Relaxed surfaces of ZnCu4 (I4/mmm)

Miller indices refer to the conventional cell with roughly a = 2.6 Å, c = 18.2 Å. A slab's termination, or an adsorbate's site, needn't be the most stable one. Unless it was free, the lattice is the bulk crystal's, which may come from another functional.

A (105) slab (20 Cu and 5 Zn atoms), relaxed in r2SCAN:
25
Lattice="2.5782 0 0 -1.2891 10.9966 0 0 0 22.5594" pbc="T T F"
Zn 1.289 7.983 6.914
Cu 0 5.739 7.111
Cu 0 1.362 7.177
Cu 1.289 3.542 7.156
Cu 0 10.177 7.181
Cu 1.289 2.041 9.202
Cu 0 4.24 9.182
Zn 1.289 6.497 9.176
Cu 0 8.689 9.217
Cu 1.289 10.863 9.22
Cu 0 2.715 11.25
Cu 1.289 0.537 11.273
Zn 1.289 4.952 11.28
Cu 0 7.19 11.31
Cu 1.289 9.368 11.286
Cu 0 1.215 13.342
Cu 0 10.037 13.339
Zn 1.289 3.408 13.384
Cu 0 5.665 13.378
Cu 1.289 7.863 13.358
Cu 0 4.165 15.449
Cu 1.289 6.362 15.404
Cu 0 8.542 15.382
Cu 1.289 10.724 15.379
Zn 1.289 1.921 15.645

A (105) slab with H added as an adsorbate (60 Cu, 1 H and 15 Zn atoms), relaxed in r2SCAN with the first 45 atoms held:
76
Lattice="7.7345 0 0 -1.2891 10.9966 0 0 0 22.5594" pbc="T T F"
Zn 1.289 7.983 5.664
Zn 3.867 7.983 5.664
Zn 6.445 7.983 5.664
Cu 0 1.362 5.927
Cu 2.578 1.362 5.927
Cu 5.156 1.362 5.927
Cu 1.289 3.542 5.906
Cu 3.867 3.542 5.906
Cu 6.445 3.542 5.906
Cu 0 5.739 5.861
Cu 2.578 5.739 5.861
Cu 5.156 5.739 5.861
Cu 0 10.177 5.931
Cu 2.578 10.177 5.931
Cu 5.156 10.177 5.931
Cu 0 4.24 7.932
Cu 2.578 4.24 7.932
Cu 5.156 4.24 7.932
Zn 1.289 6.497 7.926
Zn 3.867 6.497 7.926
Zn 6.445 6.497 7.926
Cu 1.289 2.041 7.952
Cu 3.867 2.041 7.952
Cu 6.445 2.041 7.952
Cu 0 8.689 7.967
Cu 2.578 8.689 7.967
Cu 5.156 8.689 7.967
Cu 1.289 10.863 7.97
Cu 3.867 10.863 7.97
Cu 6.445 10.863 7.97
Cu 1.289 0.537 10.023
Cu 3.867 0.537 10.023
Cu 6.445 0.537 10.023
Cu 0 2.715 10
Cu 2.578 2.715 10
Cu 5.156 2.715 10
Zn 1.289 4.952 10.03
Zn 3.867 4.952 10.03
Zn 6.445 4.952 10.03
Cu 1.289 9.368 10.036
Cu 3.867 9.368 10.036
Cu 6.445 9.368 10.036
Cu 0 7.19 10.06
Cu 2.578 7.19 10.06
Cu 5.156 7.19 10.06
Cu -0.002 1.202 12.077
Cu 2.573 1.214 12.087
Cu 5.159 1.213 12.088
Zn 3.867 3.404 12.114
Cu -0.001 5.663 12.09
Cu 2.563 5.67 12.141
Cu 5.168 5.67 12.141
Cu 1.285 7.849 12.123
Cu 6.45 7.849 12.123
Cu 3.866 7.862 12.105
Cu 0.001 10.032 12.083
Cu 2.578 10.035 12.083
Cu 5.154 10.03 12.084
Zn 1.277 3.419 12.152
Zn 6.455 3.418 12.152
Cu 3.866 6.359 14.144
Cu 2.578 8.532 14.127
Cu 5.157 8.529 14.128
Cu 0.001 8.564 14.13
Cu 1.293 10.718 14.124
Cu 3.869 10.708 14.125
Cu 6.442 10.717 14.121
Cu 2.6 4.141 14.181
Cu 5.134 4.143 14.181
Cu 1.277 6.349 14.2
Cu 6.458 6.349 14.198
Cu 0 4.166 14.253
Zn 1.287 1.909 14.367
Zn 3.87 1.897 14.367
Zn 6.446 1.909 14.369
H -0.002 5.65 15.148

A (105) slab with H added as an adsorbate (60 Cu, 1 H and 15 Zn atoms), relaxed in r2SCAN with the first 45 atoms held:
76
Lattice="7.7345 0 0 -1.2891 10.9966 0 0 0 22.5594" pbc="T T F"
Zn 1.289 7.983 5.664
Zn 3.867 7.983 5.664
Zn 6.445 7.983 5.664
Cu 0 1.362 5.927
Cu 2.578 1.362 5.927
Cu 5.156 1.362 5.927
Cu 1.289 3.542 5.906
Cu 3.867 3.542 5.906
Cu 6.445 3.542 5.906
Cu 0 5.739 5.861
Cu 2.578 5.739 5.861
Cu 5.156 5.739 5.861
Cu 0 10.177 5.931
Cu 2.578 10.177 5.931
Cu 5.156 10.177 5.931
Cu 0 4.24 7.932
Cu 2.578 4.24 7.932
Cu 5.156 4.24 7.932
Zn 1.289 6.497 7.926
Zn 3.867 6.497 7.926
Zn 6.445 6.497 7.926
Cu 1.289 2.041 7.952
Cu 3.867 2.041 7.952
Cu 6.445 2.041 7.952
Cu 0 8.689 7.967
Cu 2.578 8.689 7.967
Cu 5.156 8.689 7.967
Cu 1.289 10.863 7.97
Cu 3.867 10.863 7.97
Cu 6.445 10.863 7.97
Cu 1.289 0.537 10.023
Cu 3.867 0.537 10.023
Cu 6.445 0.537 10.023
Cu 0 2.715 10
Cu 2.578 2.715 10
Cu 5.156 2.715 10
Zn 1.289 4.952 10.03
Zn 3.867 4.952 10.03
Zn 6.445 4.952 10.03
Cu 1.289 9.368 10.036
Cu 3.867 9.368 10.036
Cu 6.445 9.368 10.036
Cu 0 7.19 10.06
Cu 2.578 7.19 10.06
Cu 5.156 7.19 10.06
Cu -0.002 1.213 12.086
Cu 2.577 1.191 12.127
Cu 5.157 1.212 12.086
Zn 1.291 3.405 12.127
Zn 3.864 3.403 12.127
Zn 6.445 3.406 12.131
Cu -0.001 5.666 12.124
Cu 2.579 5.669 12.124
Cu 5.155 5.666 12.118
Cu 1.289 7.859 12.097
Cu 3.848 7.87 12.125
Cu 6.464 7.867 12.126
Cu 0 10.036 12.082
Cu 2.578 10.036 12.082
Cu 5.157 10.028 12.085
Cu 1.289 6.334 14.141
Cu 3.868 6.358 14.148
Cu 6.445 6.355 14.147
Cu 5.157 8.537 14.126
Cu 3.887 10.731 14.114
Cu 6.427 10.732 14.114
Cu -0.001 4.156 14.192
Cu 2.581 4.16 14.188
Cu 5.153 4.165 14.188
Cu 0 8.538 14.178
Cu 2.578 8.538 14.177
Cu 1.289 10.712 14.185
Zn 1.29 1.916 14.378
Zn 3.867 1.915 14.376
Zn 6.444 1.93 14.393
H 1.287 9.244 15.088

A (105) slab with H added as an adsorbate (60 Cu, 1 H and 15 Zn atoms), relaxed in r2SCAN with the first 45 atoms held:
76
Lattice="7.7345 0 0 -1.2891 10.9966 0 0 0 22.5594" pbc="T T F"
Zn 1.289 7.983 5.664
Zn 3.867 7.983 5.664
Zn 6.445 7.983 5.664
Cu 0 1.362 5.927
Cu 2.578 1.362 5.927
Cu 5.156 1.362 5.927
Cu 1.289 3.542 5.906
Cu 3.867 3.542 5.906
Cu 6.445 3.542 5.906
Cu 0 5.739 5.861
Cu 2.578 5.739 5.861
Cu 5.156 5.739 5.861
Cu 0 10.177 5.931
Cu 2.578 10.177 5.931
Cu 5.156 10.177 5.931
Cu 0 4.24 7.932
Cu 2.578 4.24 7.932
Cu 5.156 4.24 7.932
Zn 1.289 6.497 7.926
Zn 3.867 6.497 7.926
Zn 6.445 6.497 7.926
Cu 1.289 2.041 7.952
Cu 3.867 2.041 7.952
Cu 6.445 2.041 7.952
Cu 0 8.689 7.967
Cu 2.578 8.689 7.967
Cu 5.156 8.689 7.967
Cu 1.289 10.863 7.97
Cu 3.867 10.863 7.97
Cu 6.445 10.863 7.97
Cu 1.289 0.537 10.023
Cu 3.867 0.537 10.023
Cu 6.445 0.537 10.023
Cu 0 2.715 10
Cu 2.578 2.715 10
Cu 5.156 2.715 10
Zn 1.289 4.952 10.03
Zn 3.867 4.952 10.03
Zn 6.445 4.952 10.03
Cu 1.289 9.368 10.036
Cu 3.867 9.368 10.036
Cu 6.445 9.368 10.036
Cu 0 7.19 10.06
Cu 2.578 7.19 10.06
Cu 5.156 7.19 10.06
Cu -0.003 1.206 12.079
Cu 2.578 1.207 12.079
Cu 5.155 1.227 12.085
Zn 1.288 3.412 12.129
Cu -0.002 5.669 12.117
Cu 2.578 5.668 12.118
Cu 5.154 5.668 12.116
Cu 1.289 7.843 12.13
Cu 3.866 7.865 12.106
Cu 6.445 7.867 12.107
Cu 0.002 10.034 12.084
Cu 2.579 10.038 12.082
Cu 5.152 10.039 12.086
Zn 3.851 3.42 12.161
Zn 6.459 3.42 12.161
Cu 3.884 6.37 14.138
Cu 6.427 6.373 14.136
Cu 0.001 8.538 14.131
Cu 2.581 8.538 14.13
Cu 5.153 8.548 14.132
Cu 1.297 10.708 14.122
Cu 3.865 10.723 14.123
Cu 6.442 10.707 14.123
Cu 0.002 4.162 14.249
Cu 5.157 4.164 14.196
Cu 1.289 6.355 14.198
Zn 1.288 1.869 14.343
Cu 2.574 4.161 14.251
Zn 3.869 1.913 14.372
Zn 6.446 1.91 14.372
H 1.289 4.906 15.143

A (105) slab with Cl added as an adsorbate (1 Cl, 60 Cu and 15 Zn atoms), relaxed in r2SCAN with the first 45 atoms held:
76
Lattice="7.7345 0 0 -1.2891 10.9966 0 0 0 22.5594" pbc="T T F"
Zn 1.289 7.983 5.664
Zn 3.867 7.983 5.664
Zn 6.445 7.983 5.664
Cu 0 1.362 5.927
Cu 2.578 1.362 5.927
Cu 5.156 1.362 5.927
Cu 1.289 3.542 5.906
Cu 3.867 3.542 5.906
Cu 6.445 3.542 5.906
Cu 0 5.739 5.861
Cu 2.578 5.739 5.861
Cu 5.156 5.739 5.861
Cu 0 10.177 5.931
Cu 2.578 10.177 5.931
Cu 5.156 10.177 5.931
Cu 0 4.24 7.932
Cu 2.578 4.24 7.932
Cu 5.156 4.24 7.932
Zn 1.289 6.497 7.926
Zn 3.867 6.497 7.926
Zn 6.445 6.497 7.926
Cu 1.289 2.041 7.952
Cu 3.867 2.041 7.952
Cu 6.445 2.041 7.952
Cu 0 8.689 7.967
Cu 2.578 8.689 7.967
Cu 5.156 8.689 7.967
Cu 1.289 10.863 7.97
Cu 3.867 10.863 7.97
Cu 6.445 10.863 7.97
Cu 1.289 0.537 10.023
Cu 3.867 0.537 10.023
Cu 6.445 0.537 10.023
Cu 0 2.715 10
Cu 2.578 2.715 10
Cu 5.156 2.715 10
Zn 1.289 4.952 10.03
Zn 3.867 4.952 10.03
Zn 6.445 4.952 10.03
Cu 1.289 9.368 10.036
Cu 3.867 9.368 10.036
Cu 6.445 9.368 10.036
Cu 0 7.19 10.06
Cu 2.578 7.19 10.06
Cu 5.156 7.19 10.06
Cu 0.001 1.214 12.078
Cu 2.575 1.217 12.079
Cu 5.155 1.215 12.085
Zn 1.289 3.403 12.12
Zn 3.866 3.408 12.112
Zn 6.442 3.402 12.12
Cu -0.003 5.672 12.149
Cu 2.554 5.67 12.147
Cu 5.177 5.671 12.147
Cu 1.28 7.857 12.126
Cu 3.866 7.855 12.096
Cu 6.453 7.858 12.126
Cu 0.001 10.016 12.114
Cu 2.575 10.037 12.081
Cu 5.157 10.037 12.081
Cu 3.866 6.355 14.137
Cu 2.609 8.567 14.107
Cu 5.124 8.568 14.107
Cu 1.304 10.747 14.118
Cu 3.867 10.742 14.124
Cu 6.433 10.745 14.116
Cu -0.001 4.107 14.164
Cu 2.589 4.134 14.178
Cu 5.145 4.135 14.177
Cu 1.346 6.327 14.206
Cu 6.385 6.328 14.207
Cu 0.001 8.603 14.188
Zn 1.293 1.912 14.392
Zn 3.87 1.922 14.391
Zn 6.442 1.915 14.398
Cl -0.001 7.07 15.994

A (105) slab with Cl added as an adsorbate (1 Cl, 60 Cu and 15 Zn atoms), relaxed in r2SCAN with the first 45 atoms held:
76
Lattice="7.7345 0 0 -1.2891 10.9966 0 0 0 22.5594" pbc="T T F"
Zn 1.289 7.983 5.664
Zn 3.867 7.983 5.664
Zn 6.445 7.983 5.664
Cu 0 1.362 5.927
Cu 2.578 1.362 5.927
Cu 5.156 1.362 5.927
Cu 1.289 3.542 5.906
Cu 3.867 3.542 5.906
Cu 6.445 3.542 5.906
Cu 0 5.739 5.861
Cu 2.578 5.739 5.861
Cu 5.156 5.739 5.861
Cu 0 10.177 5.931
Cu 2.578 10.177 5.931
Cu 5.156 10.177 5.931
Cu 0 4.24 7.932
Cu 2.578 4.24 7.932
Cu 5.156 4.24 7.932
Zn 1.289 6.497 7.926
Zn 3.867 6.497 7.926
Zn 6.445 6.497 7.926
Cu 1.289 2.041 7.952
Cu 3.867 2.041 7.952
Cu 6.445 2.041 7.952
Cu 0 8.689 7.967
Cu 2.578 8.689 7.967
Cu 5.156 8.689 7.967
Cu 1.289 10.863 7.97
Cu 3.867 10.863 7.97
Cu 6.445 10.863 7.97
Cu 1.289 0.537 10.023
Cu 3.867 0.537 10.023
Cu 6.445 0.537 10.023
Cu 0 2.715 10
Cu 2.578 2.715 10
Cu 5.156 2.715 10
Zn 1.289 4.952 10.03
Zn 3.867 4.952 10.03
Zn 6.445 4.952 10.03
Cu 1.289 9.368 10.036
Cu 3.867 9.368 10.036
Cu 6.445 9.368 10.036
Cu 0 7.19 10.06
Cu 2.578 7.19 10.06
Cu 5.156 7.19 10.06
Cu -0.003 1.214 12.082
Cu 2.578 1.211 12.078
Cu 5.155 1.214 12.079
Zn 1.288 3.397 12.119
Zn 3.867 3.405 12.12
Zn 6.443 3.407 12.118
Cu 0.015 5.674 12.146
Cu 2.56 5.675 12.145
Cu 5.155 5.664 12.106
Cu 1.289 7.864 12.135
Cu 3.85 7.866 12.12
Cu 6.461 7.867 12.121
Cu 0.002 10.022 12.107
Cu 2.575 10.021 12.107
Cu 5.155 10.037 12.078
Cu 3.898 6.335 14.13
Cu 6.413 6.336 14.132
Cu 5.155 8.551 14.12
Cu 3.879 10.742 14.116
Cu 6.433 10.74 14.117
Cu 1.29 10.764 14.111
Cu -0.008 4.142 14.178
Cu 2.584 4.141 14.177
Cu 5.157 4.149 14.183
Cu 1.289 6.317 14.211
Cu -0.047 8.563 14.188
Cu 2.626 8.563 14.188
Zn 1.286 1.923 14.377
Zn 3.872 1.924 14.379
Zn 6.445 1.923 14.374
Cl 1.286 7.853 16.013

A (105) slab with Cl added as an adsorbate (1 Cl, 60 Cu and 15 Zn atoms), relaxed in r2SCAN with the first 45 atoms held:
76
Lattice="7.7345 0 0 -1.2891 10.9966 0 0 0 22.5594" pbc="T T F"
Zn 1.289 7.983 5.664
Zn 3.867 7.983 5.664
Zn 6.445 7.983 5.664
Cu 0 1.362 5.927
Cu 2.578 1.362 5.927
Cu 5.156 1.362 5.927
Cu 1.289 3.542 5.906
Cu 3.867 3.542 5.906
Cu 6.445 3.542 5.906
Cu 0 5.739 5.861
Cu 2.578 5.739 5.861
Cu 5.156 5.739 5.861
Cu 0 10.177 5.931
Cu 2.578 10.177 5.931
Cu 5.156 10.177 5.931
Cu 0 4.24 7.932
Cu 2.578 4.24 7.932
Cu 5.156 4.24 7.932
Zn 1.289 6.497 7.926
Zn 3.867 6.497 7.926
Zn 6.445 6.497 7.926
Cu 1.289 2.041 7.952
Cu 3.867 2.041 7.952
Cu 6.445 2.041 7.952
Cu 0 8.689 7.967
Cu 2.578 8.689 7.967
Cu 5.156 8.689 7.967
Cu 1.289 10.863 7.97
Cu 3.867 10.863 7.97
Cu 6.445 10.863 7.97
Cu 1.289 0.537 10.023
Cu 3.867 0.537 10.023
Cu 6.445 0.537 10.023
Cu 0 2.715 10
Cu 2.578 2.715 10
Cu 5.156 2.715 10
Zn 1.289 4.952 10.03
Zn 3.867 4.952 10.03
Zn 6.445 4.952 10.03
Cu 1.289 9.368 10.036
Cu 3.867 9.368 10.036
Cu 6.445 9.368 10.036
Cu 0 7.19 10.06
Cu 2.578 7.19 10.06
Cu 5.156 7.19 10.06
Cu -0.003 1.206 12.069
Cu 2.578 1.209 12.068
Cu 5.155 1.227 12.084
Cu 0.006 5.667 12.142
Cu 2.569 5.666 12.143
Cu 5.155 5.666 12.111
Cu 1.289 7.848 12.131
Cu 3.864 7.866 12.1
Cu 6.446 7.869 12.1
Cu 0.001 10.038 12.078
Cu 2.579 10.042 12.076
Cu 5.151 10.04 12.082
Zn 1.288 3.423 12.156
Zn 3.853 3.418 12.154
Zn 6.458 3.416 12.154
Cu 3.897 6.385 14.126
Cu 6.413 6.387 14.124
Cu -0.015 8.563 14.124
Cu 2.595 8.562 14.123
Cu 5.152 8.554 14.131
Cu 1.301 10.703 14.117
Cu 3.867 10.72 14.121
Cu 6.432 10.704 14.121
Cu -0.054 4.131 14.247
Cu 2.63 4.128 14.249
Cu 5.156 4.163 14.188
Cu 1.288 6.429 14.194
Zn 1.288 1.834 14.303
Zn 3.875 1.892 14.369
Zn 6.437 1.891 14.37
Cl 1.288 4.985 16.03
